Relaxed structures from a DFT study of the reaction H* + H* → H2(g) (recombinative desorption) with one atom from each of two neighbouring top atoms that aren't dimerised (SiH-H and SiH-H) on H-covered Si(001)-2×1, strained by −1.5% in its plane

They can include metastable forms and reference structures, such as a clean host or a free molecule. Learned potentials proposed many of the starting structures, and made any amorphous part.

A slab (H50Si112), relaxed in r2SCAN+rVV10 with the first 64 atoms held:
162
Lattice="15.1441 0 0 0 15.1441 0 0 0 25" pbc="T T F"
H 1.893 0.771 6
H 5.679 0.771 6
H 9.465 0.771 6
H 13.251 0.771 6
H 1.893 3.015 6
H 5.679 3.015 6
H 9.465 3.015 6
H 13.251 3.015 6
H 1.893 4.557 6
H 5.679 4.557 6
H 9.465 4.557 6
H 13.251 4.557 6
H 1.893 6.801 6
H 5.679 6.801 6
H 9.465 6.801 6
H 13.251 6.801 6
H 1.893 8.343 6
H 5.679 8.343 6
H 9.465 8.343 6
H 13.251 8.343 6
H 1.893 10.587 6
H 5.679 10.587 6
H 9.465 10.587 6
H 13.251 10.587 6
H 1.893 12.129 6
H 5.679 12.129 6
H 9.465 12.129 6
H 13.251 12.129 6
H 1.893 14.373 6
H 5.679 14.373 6
H 9.465 14.373 6
H 13.251 14.373 6
Si 1.893 1.893 6.98
Si 5.679 1.893 6.98
Si 9.465 1.893 6.98
Si 13.251 1.893 6.98
Si 1.893 5.679 6.98
Si 5.679 5.679 6.98
Si 9.465 5.679 6.98
Si 13.251 5.679 6.98
Si 1.893 9.465 6.98
Si 5.679 9.465 6.98
Si 9.465 9.465 6.98
Si 13.251 9.465 6.98
Si 1.893 13.251 6.98
Si 5.679 13.251 6.98
Si 9.465 13.251 6.98
Si 13.251 13.251 6.98
Si 0 1.893 8.354
Si 3.786 1.893 8.354
Si 7.572 1.893 8.354
Si 11.358 1.893 8.354
Si 0 5.679 8.354
Si 3.786 5.679 8.354
Si 7.572 5.679 8.354
Si 11.358 5.679 8.354
Si 0 9.465 8.354
Si 3.786 9.465 8.354
Si 7.572 9.465 8.354
Si 11.358 9.465 8.354
Si 0 13.251 8.354
Si 3.786 13.251 8.354
Si 7.572 13.251 8.354
Si 11.358 13.251 8.354
Si 3.819 0 9.726
Si 7.539 0 9.726
Si 11.392 0 9.725
Si 15.111 0 9.726
Si 3.812 3.782 9.717
Si 7.553 3.79 9.734
Si 11.377 3.79 9.735
Si 15.118 3.782 9.717
Si 3.818 7.572 9.725
Si 7.536 7.572 9.726
Si 11.395 7.572 9.726
Si 15.113 7.572 9.724
Si 3.813 11.362 9.717
Si 7.553 11.354 9.735
Si 11.377 11.354 9.734
Si 15.118 11.362 9.717
Si 1.893 0 11.019
Si 9.465 0 11.018
Si 1.893 3.784 11.018
Si 1.893 7.572 11.019
Si 9.465 7.572 11.015
Si 1.893 11.36 11.018
Si 9.465 3.822 11.068
Si 9.465 11.322 11.068
Si 5.68 0 11.179
Si 13.251 0 11.179
Si 5.672 3.771 11.155
Si 13.258 3.771 11.156
Si 5.676 7.572 11.177
Si 13.255 7.572 11.177
Si 5.672 11.374 11.155
Si 13.258 11.374 11.155
Si 1.893 1.893 12.353
Si 9.465 1.895 12.357
Si 1.893 5.677 12.352
Si 9.465 5.739 12.419
Si 9.465 9.405 12.419
Si 1.893 9.467 12.351
Si 9.465 13.249 12.357
Si 1.893 13.252 12.354
Si 5.679 1.893 12.589
Si 13.251 1.893 12.589
Si 5.666 5.652 12.559
Si 13.265 5.652 12.559
Si 5.665 9.492 12.559
Si 13.264 9.492 12.558
Si 5.679 13.251 12.589
Si 13.251 13.251 12.589
Si 0.096 5.675 13.845
Si 3.689 5.675 13.845
Si 0.096 9.469 13.844
Si 3.689 9.469 13.845
Si 0.099 1.894 13.852
Si 3.686 1.893 13.852
Si 7.672 1.893 13.855
Si 11.258 1.893 13.854
Si 7.624 5.673 13.861
Si 11.307 5.673 13.861
Si 7.623 9.471 13.861
Si 11.306 9.471 13.861
Si 0.1 13.251 13.852
Si 3.686 13.25 13.853
Si 7.673 13.251 13.855
Si 11.258 13.251 13.855
Si 0.692 0 15.093
Si 3.094 0 15.094
Si 8.264 0 15.098
Si 10.666 0.001 15.098
Si 0.691 3.787 15.093
Si 3.093 3.787 15.093
Si 8.262 3.786 15.1
Si 10.669 3.786 15.1
Si 0.695 7.572 15.078
Si 3.091 7.572 15.077
Si 0.692 11.356 15.092
Si 3.093 11.356 15.093
Si 8.262 11.358 15.1
Si 10.668 11.358 15.1
Si 7.423 7.572 15.206
Si 11.506 7.572 15.206
H 6.044 7.571 15.776
H 12.883 7.573 15.779
H 8.369 7.572 16.352
H 10.558 7.572 16.35
H 0.135 0 16.478
H 3.651 0.001 16.478
H 7.706 -0.001 16.483
H 11.224 0.001 16.482
H 0.132 3.788 16.477
H 3.651 3.789 16.477
H 7.713 3.775 16.488
H 11.219 3.775 16.487
H 0.165 7.571 16.472
H 3.619 7.573 16.472
H 0.133 11.354 16.476
H 3.652 11.355 16.477
H 7.712 11.37 16.488
H 11.219 11.369 16.487
